Relaxed structures from a DFT study of interstitial He at the 1/2⟨111⟩ edge dislocation in Mo (Im-3m)

They can include metastable forms and reference structures, such as a clean host or a free molecule. Learned potentials proposed many of the starting structures, and made any amorphous part.

The defect in the dipole's cell (HeMo609), relaxed in PBEsol with the first 425 atoms held:
610
Lattice="39.4671 0 0 0.48 30.9928 -2.5555 0 0 7.6665" pbc="T T T"
Mo 0.737 15.525 -1.279
Mo 19.166 15.548 -1.276
Mo 3.352 15.666 -1.283
Mo 16.553 15.688 -1.271
Mo 5.978 15.79 -1.285
Mo 13.926 15.808 -1.269
Mo 8.623 15.868 -1.281
Mo 11.278 15.875 -1.274
Mo 0.596 20.058 -1.292
Mo 3.249 20.169 -1.292
Mo 16.651 20.191 -1.264
Mo 5.921 20.255 -1.288
Mo 8.605 20.305 -1.281
Mo 11.294 20.31 -1.274
Mo 13.979 20.27 -1.267
Mo 3.116 24.606 -1.279
Mo 16.776 24.633 -1.279
Mo 5.853 24.684 -1.278
Mo 8.585 24.732 -1.278
Mo 11.314 24.739 -1.277
Mo 14.043 24.704 -1.277
Mo 39.632 28.833 -1.274
Mo 2.982 28.958 -1.275
Mo 16.897 29.002 -1.282
Mo 5.782 29.067 -1.276
Mo 8.563 29.141 -1.276
Mo 14.105 29.103 -1.283
Mo 11.332 29.156 -1.281
Mo 7.921 9.15 -0.061
Mo 0.536 0.027 -0.001
Mo 17.433 0.123 -0.001
Mo 3.369 0.162 -0.002
Mo 6.193 0.287 -0.003
Mo 14.602 0.259 -0.001
Mo 8.998 0.365 -0.001
Mo 11.792 0.355 -0.001
Mo 26 4.092 0.002
Mo 31.499 4.063 -0.003
Mo 34.255 4.121 -0.004
Mo 23.237 4.174 0.003
Mo 37.024 4.211 -0.005
Mo 0.342 4.321 -0.009
Mo 20.457 4.281 0.006
Mo 3.151 4.448 -0.015
Mo 17.654 4.41 0.012
Mo 6.005 4.602 -0.018
Mo 14.806 4.567 0.015
Mo 11.882 4.737 0
Mo 8.942 4.756 -0.001
Mo 26.061 8.509 -0.007
Mo 28.769 8.474 -0.003
Mo 31.477 8.481 0.001
Mo 34.185 8.527 0.005
Mo 23.36 8.578 -0.009
Mo 36.887 8.604 0.007
Mo 20.668 8.673 -0.008
Mo 39.581 8.703 0.005
Mo 2.783 8.817 0
Mo 17.996 8.785 -0.003
Mo 15.368 8.926 0.015
Mo 5.402 8.957 -0.021
Mo 10.372 9.237 0.008
Mo 28.786 12.909 -0.006
Mo 31.459 12.915 0.003
Mo 26.12 12.958 -0.013
Mo 34.122 12.977 0.009
Mo 23.472 13.054 -0.015
Mo 36.768 13.08 0.011
Mo 20.845 13.179 -0.012
Mo 39.395 13.207 0.009
Mo 2.541 13.349 0.006
Mo 18.233 13.32 -0.008
Mo 5.145 13.5 0.004
Mo 15.631 13.474 -0.004
Mo 7.76 13.626 0.002
Mo 13.021 13.609 -0.001
Mo 10.391 13.67 0
Mo 39.271 17.75 -0.011
Mo 2.426 17.883 -0.013
Mo 18.353 17.864 0.012
Mo 5.066 17.995 -0.012
Mo 15.719 17.981 0.014
Mo 7.724 18.072 -0.007
Mo 10.396 18.096 0.002
Mo 13.065 18.064 0.01
Mo 2.286 22.367 -0.008
Mo 15.813 22.448 0.007
Mo 18.508 22.36 0.006
Mo 4.986 22.452 -0.007
Mo 7.693 22.509 -0.004
Mo 10.401 22.529 0.001
Mo 13.109 22.507 0.004
Mo 2.124 26.756 0.004
Mo 4.898 26.854 0.002
Mo 7.657 26.924 0.001
Mo 10.407 26.95 0
Mo 13.156 26.926 -0.003
Mo 15.914 26.857 -0.004
Mo 38.594 30.931 -0.001
Mo 12.836 9.119 0.058
Mo 4.847 6.682 1.25
Mo 7.726 6.818 1.226
Mo 22.242 2.038 1.281
Mo 36.157 2.006 1.274
Mo 38.969 2.127 1.272
Mo 19.421 2.17 1.283
Mo 2.33 2.26 1.269
Mo 16.58 2.319 1.285
Mo 5.179 2.408 1.269
Mo 8.033 2.543 1.271
Mo 13.721 2.477 1.281
Mo 10.875 2.571 1.279
Mo 25.12 6.316 1.276
Mo 27.85 6.268 1.276
Mo 30.578 6.262 1.276
Mo 33.309 6.298 1.277
Mo 22.385 6.396 1.278
Mo 36.044 6.367 1.277
Mo 19.643 6.496 1.283
Mo 38.785 6.46 1.275
Mo 2.066 6.567 1.267
Mo 16.886 6.612 1.296
Mo 14.068 6.742 1.31
Mo 11.056 6.852 1.3
Mo 27.882 10.699 1.27
Mo 30.571 10.69 1.277
Mo 33.258 10.725 1.284
Mo 22.534 10.842 1.262
Mo 25.2 10.752 1.264
Mo 35.934 10.801 1.29
Mo 38.594 10.906 1.29
Mo 1.764 11.03 1.288
Mo 19.887 10.957 1.265
Mo 17.268 11.093 1.27
Mo 4.369 11.178 1.281
Mo 14.681 11.264 1.281
Mo 6.945 11.353 1.271
Mo 12.107 11.42 1.286
Mo 9.524 11.462 1.274
Mo 35.846 15.293 1.283
Mo 22.646 15.356 1.27
Mo 38.463 15.43 1.279
Mo 20.036 15.499 1.276
Mo 1.608 15.573 1.275
Mo 17.425 15.642 1.284
Mo 4.225 15.71 1.271
Mo 6.857 15.822 1.271
Mo 14.804 15.772 1.287
Mo 9.509 15.879 1.276
Mo 12.163 15.86 1.284
Mo 1.477 20.097 1.264
Mo 4.138 20.201 1.263
Mo 14.872 20.248 1.29
Mo 17.538 20.157 1.291
Mo 6.814 20.276 1.27
Mo 9.502 20.311 1.276
Mo 12.19 20.302 1.284
Mo 1.288 24.542 1.279
Mo 4.029 24.635 1.277
Mo 17.689 24.604 1.276
Mo 6.765 24.704 1.276
Mo 9.495 24.739 1.278
Mo 12.223 24.732 1.278
Mo 14.953 24.684 1.278
Mo 1.106 28.876 1.282
Mo 3.917 28.997 1.28
Mo 17.833 28.961 1.272
Mo 6.712 29.097 1.28
Mo 12.255 29.145 1.275
Mo 15.033 29.074 1.272
Mo 9.486 29.154 1.278
Mo 37.95 4.246 2.55
Mo 1.275 4.361 2.545
Mo 4.096 4.495 2.539
Mo 6.971 4.659 2.537
Mo 26.964 8.493 2.55
Mo 21.564 8.639 2.547
Mo 24.26 8.552 2.547
Mo 6.254 9.014 2.521
Mo 8.748 9.203 2.507
Mo 27.007 12.936 2.544
Mo 24.353 13.019 2.54
Mo 21.718 13.135 2.542
Mo 19.102 13.271 2.546
Mo 0.676 17.796 2.544
Mo 3.303 17.923 2.542
Mo 5.95 18.025 2.544
Mo 0.491 22.3 2.548
Mo 3.185 22.398 2.547
Mo 5.887 22.475 2.549
Mo 1.48 0.072 2.554
Mo 18.378 0.075 2.554
Mo 4.312 0.206 2.554
Mo 15.544 0.216 2.554
Mo 7.13 0.321 2.553
Mo 12.727 0.331 2.556
Mo 9.93 0.373 2.554
Mo 24.16 4.143 2.558
Mo 26.917 4.074 2.557
Mo 32.417 4.078 2.552
Mo 35.176 4.148 2.552
Mo 21.386 4.243 2.561
Mo 18.592 4.365 2.566
Mo 15.761 4.51 2.57
Mo 12.871 4.684 2.567
Mo 9.923 4.78 2.555
Mo 29.671 8.472 2.554
Mo 32.38 8.492 2.558
Mo 35.087 8.55 2.561
Mo 37.787 8.635 2.562
Mo 1.008 8.739 2.56
Mo 18.882 8.746 2.551
Mo 3.665 8.86 2.552
Mo 16.235 8.876 2.562
Mo 13.665 9.045 2.599
Mo 11.18 9.222 2.593
Mo 29.677 12.905 2.552
Mo 32.348 12.93 2.561
Mo 35.006 13.008 2.566
Mo 37.646 13.12 2.566
Mo 0.801 13.253 2.564
Mo 3.409 13.399 2.561
Mo 16.498 13.422 2.551
Mo 6.015 13.547 2.559
Mo 13.892 13.569 2.553
Mo 8.635 13.652 2.557
Mo 11.269 13.661 2.556
Mo 19.227 17.82 2.566
Mo 16.6 17.945 2.569
Mo 13.952 18.041 2.567
Mo 8.614 18.086 2.55
Mo 11.287 18.092 2.56
Mo 16.712 22.421 2.562
Mo 8.596 22.52 2.553
Mo 11.304 22.526 2.557
Mo 14.012 22.491 2.56
Mo 3.05 26.791 2.558
Mo 16.837 26.826 2.55
Mo 5.819 26.882 2.557
Mo 8.574 26.938 2.556
Mo 11.323 26.948 2.554
Mo 14.074 26.907 2.552
Mo 39.539 30.976 2.555
Mo 37.092 2.045 3.829
Mo 20.364 2.124 3.837
Mo 0.443 2.17 3.827
Mo 3.277 2.308 3.824
Mo 17.53 2.267 3.84
Mo 14.674 2.425 3.839
Mo 6.132 2.458 3.825
Mo 8.98 2.568 3.826
Mo 11.822 2.555 3.837
Mo 26.031 6.296 3.831
Mo 28.759 6.262 3.831
Mo 31.488 6.269 3.831
Mo 34.22 6.318 3.832
Mo 23.297 6.366 3.832
Mo 36.957 6.397 3.832
Mo 0.233 6.494 3.828
Mo 20.558 6.461 3.835
Mo 2.987 6.605 3.816
Mo 17.809 6.572 3.845
Mo 5.788 6.724 3.801
Mo 8.73 6.847 3.791
Mo 26.093 10.73 3.821
Mo 28.778 10.691 3.827
Mo 31.467 10.697 3.834
Mo 34.152 10.747 3.842
Mo 23.421 10.809 3.817
Mo 36.823 10.834 3.845
Mo 20.767 10.916 3.819
Mo 39.476 10.945 3.845
Mo 18.138 11.045 3.824
Mo 2.636 11.076 3.842
Mo 5.231 11.236 3.833
Mo 15.54 11.203 3.832
Mo 7.805 11.399 3.826
Mo 12.967 11.376 3.841
Mo 10.387 11.468 3.835
Mo 36.719 15.337 3.837
Mo 20.905 15.451 3.829
Mo 39.334 15.478 3.833
Mo 2.48 15.62 3.828
Mo 18.296 15.595 3.837
Mo 15.679 15.732 3.841
Mo 5.101 15.752 3.825
Mo 7.739 15.848 3.828
Mo 13.045 15.837 3.841
Mo 10.394 15.881 3.835
Mo 39.184 20.016 3.82
Mo 2.362 20.134 3.819
Mo 18.423 20.121 3.846
Mo 5.028 20.23 3.821
Mo 15.762 20.221 3.846
Mo 7.709 20.293 3.827
Mo 10.398 20.313 3.834
Mo 13.085 20.288 3.841
Mo 2.202 24.575 3.833
Mo 4.942 24.661 3.832
Mo 7.675 24.72 3.832
Mo 10.405 24.741 3.833
Mo 13.133 24.72 3.833
Mo 15.864 24.66 3.832
Mo 2.045 28.918 3.836
Mo 18.771 28.919 3.827
Mo 4.851 29.034 3.835
Mo 15.964 29.04 3.828
Mo 7.638 29.122 3.835
Mo 13.179 29.128 3.829
Mo 10.409 29.159 3.832
Mo 15.018 6.695 3.86
Mo 12.106 6.833 3.881
Mo 19.324 0.027 5.11
Mo 2.425 0.117 5.11
Mo 5.254 0.248 5.109
Mo 16.488 0.17 5.109
Mo 8.065 0.348 5.109
Mo 13.663 0.298 5.111
Mo 10.86 0.369 5.109
Mo 25.081 4.116 5.113
Mo 30.582 4.054 5.108
Mo 33.335 4.097 5.107
Mo 22.313 4.207 5.115
Mo 36.099 4.179 5.106
Mo 19.526 4.322 5.119
Mo 38.878 4.283 5.103
Mo 2.211 4.403 5.099
Mo 5.047 4.546 5.093
Mo 16.71 4.458 5.126
Mo 13.843 4.626 5.127
Mo 7.948 4.712 5.099
Mo 10.895 4.772 5.108
Mo 25.16 8.528 5.103
Mo 27.866 8.482 5.106
Mo 30.574 8.474 5.11
Mo 33.283 8.508 5.114
Mo 22.462 8.607 5.102
Mo 35.988 8.576 5.117
Mo 19.774 8.708 5.104
Mo 38.685 8.668 5.117
Mo 1.898 8.776 5.114
Mo 17.114 8.829 5.112
Mo 4.54 8.907 5.101
Mo 14.512 8.981 5.139
Mo 7.095 9.082 5.061
Mo 9.574 9.234 5.087
Mo 27.895 12.919 5.101
Mo 30.568 12.907 5.111
Mo 25.235 12.986 5.096
Mo 33.236 12.951 5.118
Mo 35.888 13.042 5.121
Mo 22.594 13.093 5.096
Mo 19.972 13.224 5.099
Mo 38.521 13.163 5.121
Mo 1.672 13.3 5.119
Mo 4.277 13.45 5.115
Mo 17.365 13.37 5.104
Mo 14.762 13.523 5.107
Mo 6.886 13.59 5.114
Mo 12.146 13.64 5.111
Mo 9.513 13.667 5.112
Mo 38.4 17.703 5.101
Mo 1.55 17.84 5.099
Mo 20.099 17.774 5.12
Mo 17.478 17.906 5.124
Mo 4.184 17.96 5.098
Mo 14.837 18.013 5.123
Mo 6.836 18.051 5.101
Mo 9.504 18.094 5.109
Mo 12.177 18.081 5.118
Mo 1.388 22.334 5.103
Mo 4.085 22.426 5.103
Mo 17.611 22.392 5.118
Mo 6.79 22.494 5.105
Mo 9.499 22.527 5.11
Mo 12.207 22.519 5.113
Mo 14.913 22.471 5.117
Mo 1.196 26.72 5.116
Mo 3.974 26.824 5.113
Mo 17.761 26.792 5.105
Mo 6.739 26.905 5.112
Mo 9.491 26.947 5.111
Mo 12.239 26.94 5.108
Mo 14.993 26.884 5.107
Mo 12.011 9.179 5.168
Mo 6.746 6.771 6.35
Mo 21.304 2.08 6.392
Mo 38.03 2.085 6.383
Mo 1.385 2.214 6.382
Mo 18.477 2.218 6.394
Mo 4.227 2.357 6.38
Mo 15.628 2.372 6.396
Mo 7.084 2.505 6.384
Mo 12.77 2.521 6.391
Mo 9.927 2.575 6.386
Mo 24.209 6.34 6.387
Mo 26.94 6.28 6.386
Mo 29.668 6.26 6.387
Mo 32.398 6.281 6.387
Mo 35.132 6.341 6.387
Mo 21.472 6.427 6.389
Mo 37.871 6.428 6.387
Mo 1.149 6.53 6.381
Mo 18.727 6.533 6.397
Mo 3.913 6.644 6.367
Mo 15.956 6.653 6.412
Mo 13.098 6.794 6.433
Mo 9.837 6.851 6.375
Mo 26.987 10.712 6.378
Mo 29.674 10.688 6.385
Mo 32.363 10.709 6.392
Mo 24.31 10.779 6.374
Mo 35.044 10.772 6.399
Mo 21.649 10.878 6.373
Mo 37.71 10.868 6.401
Mo 0.888 10.987 6.401
Mo 19.011 11 6.377
Mo 3.505 11.125 6.396
Mo 16.403 11.146 6.383
Mo 6.089 11.297 6.385
Mo 13.826 11.325 6.396
Mo 8.665 11.438 6.381
Mo 11.248 11.452 6.396
Mo 21.775 15.403 6.383
Mo 37.592 15.383 6.391
He 29.458 23.814 -1.464
Mo 29.678 19.52 -1.281
Mo 27.093 19.612 -1.287
Mo 32.265 19.606 -1.275
Mo 24.519 19.789 -1.272
Mo 34.839 19.774 -1.29
Mo 21.925 19.949 -1.265
Mo 37.437 19.926 -1.293
Mo 19.301 20.081 -1.264
Mo 31.638 24.125 -1.254
Mo 24.992 24.299 -1.287
Mo 34.326 24.285 -1.265
Mo 22.248 24.427 -1.284
Mo 37.108 24.399 -1.272
Mo 0.376 24.507 -1.278
Mo 19.511 24.54 -1.278
Mo 28.261 28.424 -1.278
Mo 31.108 28.426 -1.272
Mo 25.399 28.574 -1.277
Mo 33.961 28.563 -1.276
Mo 22.541 28.735 -1.281
Mo 36.81 28.705 -1.273
Mo 19.709 28.877 -1.283
Mo 27.731 24.148 -1.227
Mo 28.75 4.052 0
Mo 28.801 17.336 -0.004
Mo 31.436 17.349 -0.006
Mo 26.175 17.423 0.002
Mo 34.056 17.458 -0.009
Mo 23.568 17.57 0.004
Mo 36.661 17.605 -0.01
Mo 20.967 17.724 0.009
Mo 28.855 21.745 -0.01
Mo 31.307 21.81 0.015
Mo 26.37 21.932 -0.018
Mo 33.816 21.99 0.007
Mo 23.815 22.116 0.006
Mo 36.414 22.144 -0.009
Mo 21.178 22.251 0.009
Mo 39.069 22.26 -0.009
Mo 30.169 26.206 -0.003
Mo 27.178 26.326 0.026
Mo 33.154 26.383 0.023
Mo 24.297 26.495 -0.001
Mo 36.001 26.519 0.008
Mo 21.473 26.638 -0.006
Mo 38.81 26.645 0.007
Mo 18.686 26.757 -0.006
Mo 30.146 30.622 -0.001
Mo 27.353 30.661 0.001
Mo 32.947 30.686 0
Mo 24.532 30.783 0.004
Mo 35.768 30.805 -0.001
Mo 21.696 30.925 0.001
Mo 30.586 1.847 1.276
Mo 25.043 1.924 1.282
Mo 27.821 1.852 1.28
Mo 33.362 1.909 1.274
Mo 27.91 15.138 1.271
Mo 30.564 15.121 1.276
Mo 25.266 15.223 1.267
Mo 33.214 15.181 1.282
Mo 30.546 19.534 1.277
Mo 27.955 19.578 1.266
Mo 25.377 19.721 1.28
Mo 33.124 19.654 1.274
Mo 35.703 19.826 1.265
Mo 22.793 19.899 1.29
Mo 20.179 20.039 1.292
Mo 38.309 19.971 1.262
Mo 29.023 24.159 1.34
Mo 32.434 24.186 1.315
Mo 25.97 24.251 1.275
Mo 35.259 24.323 1.288
Mo 23.165 24.386 1.272
Mo 38.019 24.436 1.28
Mo 20.422 24.504 1.277
Mo 29.21 28.418 1.277
Mo 26.356 28.52 1.286
Mo 32.052 28.465 1.278
Mo 34.916 28.613 1.282
Mo 23.491 28.683 1.276
Mo 37.753 28.749 1.282
Mo 20.651 28.831 1.273
Mo 32.313 17.375 2.548
Mo 34.926 17.505 2.547
Mo 37.53 17.654 2.545
Mo 29.671 21.766 2.55
Mo 27.207 21.868 2.521
Mo 37.294 22.185 2.546
Mo 31.181 26.254 2.529
Mo 22.412 26.592 2.549
Mo 29.666 4.05 2.554
Mo 29.68 17.33 2.551
Mo 27.046 17.38 2.554
Mo 24.437 17.52 2.56
Mo 21.835 17.675 2.563
Mo 32.143 21.857 2.575
Mo 34.674 22.049 2.552
Mo 24.681 22.066 2.556
Mo 22.063 22.212 2.565
Mo 19.399 22.325 2.564
Mo 28.21 26.244 2.588
Mo 25.253 26.435 2.554
Mo 34.11 26.425 2.564
Mo 36.942 26.562 2.564
Mo 19.613 26.719 2.55
Mo 39.738 26.683 2.56
Mo 28.286 30.638 2.559
Mo 31.076 30.635 2.556
Mo 25.475 30.738 2.558
Mo 33.885 30.723 2.555
Mo 36.712 30.848 2.555
Mo 22.643 30.876 2.558
Mo 28.742 1.841 3.834
Mo 25.971 1.894 3.837
Mo 31.508 1.861 3.831
Mo 34.292 1.938 3.83
Mo 23.179 1.997 3.837
Mo 28.794 15.121 3.827
Mo 31.448 15.135 3.834
Mo 26.145 15.188 3.822
Mo 34.094 15.213 3.838
Mo 23.517 15.308 3.824
Mo 28.812 19.526 3.818
Mo 31.399 19.57 3.834
Mo 26.234 19.664 3.829
Mo 33.979 19.714 3.827
Mo 23.658 19.847 3.843
Mo 36.567 19.878 3.818
Mo 21.054 19.995 3.847
Mo 30.504 24.129 3.76
Mo 26.936 24.187 3.797
Mo 33.406 24.238 3.833
Mo 24.101 24.347 3.821
Mo 36.187 24.362 3.845
Mo 21.334 24.466 3.833
Mo 38.934 24.473 3.833
Mo 18.598 24.573 3.832
Mo 30.156 28.416 3.838
Mo 27.306 28.467 3.837
Mo 33.005 28.509 3.834
Mo 24.447 28.626 3.835
Mo 35.864 28.66 3.838
Mo 21.593 28.785 3.829
Mo 38.696 28.793 3.837
Mo 27.834 4.059 5.112
Mo 30.559 17.332 5.107
Mo 27.922 17.352 5.109
Mo 33.184 17.415 5.103
Mo 25.305 17.47 5.114
Mo 22.703 17.623 5.117
Mo 35.795 17.554 5.103
Mo 30.494 21.725 5.1
Mo 28.033 21.784 5.073
Mo 32.975 21.928 5.118
Mo 25.536 22.012 5.102
Mo 35.539 22.096 5.106
Mo 22.94 22.166 5.117
Mo 38.178 22.223 5.101
Mo 20.29 22.289 5.12
Mo 29.217 26.23 5.105
Mo 32.182 26.314 5.111
Mo 26.219 26.372 5.105
Mo 23.348 26.548 5.103
Mo 35.059 26.475 5.12
Mo 37.877 26.606 5.117
Mo 20.543 26.681 5.105
Mo 29.216 30.622 5.115
Mo 26.416 30.694 5.114
Mo 32.009 30.654 5.113
Mo 23.588 30.829 5.113
Mo 34.826 30.763 5.109
Mo 37.655 30.891 5.11
Mo 20.75 30.973 5.112
Mo 29.665 1.84 6.389
Mo 26.897 1.868 6.393
Mo 32.435 1.882 6.385
Mo 24.113 1.958 6.393
Mo 35.224 1.972 6.386
Mo 29.679 15.117 6.385
Mo 27.026 15.159 6.379
Mo 32.334 15.153 6.392
Mo 24.391 15.264 6.378
Mo 34.97 15.253 6.394

The defect in the perfect supercell (HeMo216), relaxed in PBEsol with the first 30 atoms held:
217
Lattice="21.6841 0 0 10.8421 19.9182 3.8332 0 0 7.6665" pbc="T T T"
Mo 12.649 2.213 1.278
Mo 12.649 6.639 1.278
Mo 11.746 8.853 2.556
Mo 17.167 13.279 2.556
Mo 28.009 13.279 2.556
Mo 10.842 11.066 3.833
Mo 13.553 11.066 3.833
Mo 21.684 15.492 3.833
Mo 24.395 15.492 3.833
Mo 12.649 0 5.111
Mo 12.649 4.426 5.111
Mo 12.649 8.853 5.111
Mo 7.228 13.279 5.111
Mo 18.07 13.279 5.111
Mo 23.491 17.705 5.111
Mo 11.746 11.066 6.389
Mo 14.456 11.066 6.389
Mo 22.588 15.492 6.389
Mo 25.298 15.492 6.389
Mo 13.553 8.853 7.667
Mo 8.132 13.279 7.667
Mo 18.974 13.279 7.667
Mo 24.395 17.705 7.667
Mo 9.939 11.066 8.944
Mo 12.649 11.066 8.944
Mo 15.36 11.066 8.944
Mo 20.781 15.492 8.944
Mo 23.491 15.492 8.944
Mo 26.202 15.492 8.944
Mo 22.588 17.705 10.222
Mo 13.551 0 0
Mo 1.808 2.203 1.286
Mo 4.524 2.215 1.289
Mo 7.238 2.21 1.277
Mo 9.942 2.213 1.277
Mo 15.354 2.213 1.28
Mo 18.061 2.212 1.279
Mo 20.764 2.21 1.291
Mo 15.358 6.641 1.277
Mo 4.535 6.663 1.286
Mo 23.487 6.665 1.286
Mo 22.567 4.436 2.548
Mo 9.039 -0.002 2.556
Mo 11.746 -0.001 2.555
Mo 14.454 -0.001 2.557
Mo 3.633 4.438 2.562
Mo 6.332 4.431 2.561
Mo 9.04 4.428 2.554
Mo 11.746 4.427 2.557
Mo 14.454 4.427 2.555
Mo 17.16 4.427 2.558
Mo 19.869 4.43 2.551
Mo 6.331 8.86 2.558
Mo 9.038 8.855 2.555
Mo 14.454 8.854 2.555
Mo 17.164 8.854 2.556
Mo 19.871 8.86 2.553
Mo 22.583 8.865 2.555
Mo 25.303 8.867 2.554
Mo 9.035 13.279 2.555
Mo 11.745 13.277 2.555
Mo 14.457 13.278 2.555
Mo 19.877 13.279 2.555
Mo 22.587 13.281 2.555
Mo 2.71 2.203 3.821
Mo 5.437 2.214 3.819
Mo 8.139 2.212 3.833
Mo 10.846 2.213 3.831
Mo 13.55 2.213 3.833
Mo 16.258 2.212 3.834
Mo 18.963 2.21 3.835
Mo 21.678 2.215 3.82
Mo 5.429 6.649 3.834
Mo 8.138 6.644 3.834
Mo 10.844 6.641 3.833
Mo 13.553 6.641 3.833
Mo 16.258 6.642 3.833
Mo 18.969 6.64 3.834
Mo 21.666 6.662 3.825
Mo 24.4 6.666 3.825
Mo 8.133 11.067 3.834
Mo 16.262 11.066 3.832
Mo 18.971 11.068 3.833
Mo 21.682 11.07 3.832
Mo 24.396 11.073 3.834
Mo 27.108 11.072 3.835
Mo 10.841 15.488 3.834
Mo 13.552 15.489 3.833
Mo 16.264 15.49 3.833
Mo 18.974 15.49 3.834
Mo 27.104 15.491 3.833
Mo 29.812 15.487 3.833
Mo 13.545 19.906 3.836
Mo 16.281 19.899 3.843
Mo 21.688 19.916 3.834
Mo 27.098 19.915 3.835
Mo 29.803 19.911 3.835
Mo 32.508 19.895 3.845
Mo 23.456 4.535 4.989
Mo 4.534 4.435 5.117
Mo 7.239 4.43 5.109
Mo 9.942 4.427 5.11
Mo 15.355 4.429 5.11
Mo 18.063 4.428 5.11
Mo 20.763 4.424 5.117
Mo 7.233 8.857 5.112
Mo 9.941 8.855 5.112
Mo 15.358 8.854 5.111
Mo 18.066 8.856 5.109
Mo 20.776 8.857 5.113
Mo 23.488 8.865 5.111
Mo 26.205 8.86 5.111
Mo 9.938 13.277 5.111
Mo 12.649 13.278 5.11
Mo 15.36 13.278 5.111
Mo 20.78 13.28 5.112
Mo 23.49 13.281 5.11
Mo 26.201 13.281 5.112
Mo 9.933 17.695 5.115
Mo 12.648 17.7 5.113
Mo 15.36 17.701 5.112
Mo 18.078 17.699 5.111
Mo 20.782 17.704 5.111
Mo 26.198 17.703 5.112
Mo 28.908 17.701 5.112
Mo 3.748 2.115 6.384
Mo 22.45 2.102 6.394
Mo 6.353 2.205 6.388
Mo 9.046 2.214 6.387
Mo 11.745 2.213 6.388
Mo 14.455 2.213 6.39
Mo 17.154 2.214 6.39
Mo 19.846 2.203 6.39
He 2.23 3.299 6.384
Mo 6.332 6.647 6.391
Mo 9.038 6.642 6.389
Mo 11.747 6.641 6.388
Mo 14.454 6.641 6.39
Mo 17.163 6.642 6.388
Mo 19.869 6.647 6.385
Mo 22.584 6.654 6.392
Mo 25.303 6.656 6.383
Mo 6.326 11.07 6.39
Mo 9.037 11.068 6.389
Mo 17.165 11.067 6.389
Mo 19.875 11.069 6.388
Mo 22.586 11.071 6.389
Mo 25.299 11.071 6.388
Mo 9.034 15.491 6.388
Mo 11.747 15.486 6.39
Mo 14.456 15.487 6.389
Mo 17.167 15.491 6.39
Mo 19.879 15.491 6.388
Mo 28.007 15.491 6.389
Mo 11.738 19.908 6.393
Mo 14.462 19.91 6.385
Mo 17.172 19.915 6.386
Mo 28.004 19.916 6.389
Mo 30.712 19.914 6.391
Mo 5.44 4.427 7.663
Mo 8.138 4.428 7.667
Mo 10.845 4.429 7.667
Mo 13.551 4.426 7.665
Mo 16.259 4.427 7.667
Mo 18.961 4.428 7.669
Mo 21.664 4.434 7.664
Mo 5.426 8.86 7.663
Mo 8.135 8.855 7.668
Mo 10.844 8.854 7.666
Mo 16.261 8.854 7.665
Mo 18.969 8.856 7.666
Mo 21.681 8.86 7.667
Mo 24.397 8.865 7.667
Mo 10.842 13.278 7.666
Mo 13.554 13.278 7.667
Mo 16.264 13.278 7.667
Mo 21.684 13.281 7.665
Mo 24.395 13.281 7.667
Mo 27.106 13.281 7.666
Mo 10.84 17.701 7.666
Mo 13.555 17.701 7.666
Mo 16.267 17.697 7.662
Mo 18.977 17.701 7.665
Mo 21.687 17.704 7.666
Mo 27.102 17.704 7.666
Mo 29.808 17.698 7.667
Mo 2.753 4.53 7.788
Mo 7.233 6.642 8.944
Mo 9.943 6.642 8.944
Mo 18.064 6.643 8.943
Mo 20.772 6.647 8.943
Mo 7.23 11.069 8.944
Mo 18.068 11.068 8.943
Mo 20.778 11.071 8.943
Mo 23.49 11.074 8.942
Mo 26.203 11.069 8.946
Mo 9.938 15.488 8.944
Mo 12.649 15.489 8.945
Mo 15.36 15.489 8.945
Mo 18.073 15.489 8.944
Mo 28.911 15.491 8.944
Mo 12.653 19.905 8.942
Mo 15.377 19.9 8.936
Mo 18.081 19.912 8.944
Mo 20.786 19.916 8.943
Mo 26.196 19.916 8.944
Mo 28.902 19.913 8.946
Mo 31.603 19.897 8.936
Mo 25.299 13.281 10.222
Mo 11.742 17.697 10.221
Mo 14.459 17.699 10.223
Mo 17.171 17.699 10.221
Mo 19.882 17.702 10.221
Mo 25.297 17.704 10.222
Mo 28.004 17.701 10.223
Mo 30.714 17.698 10.224
Mo 18.981 19.915 11.498
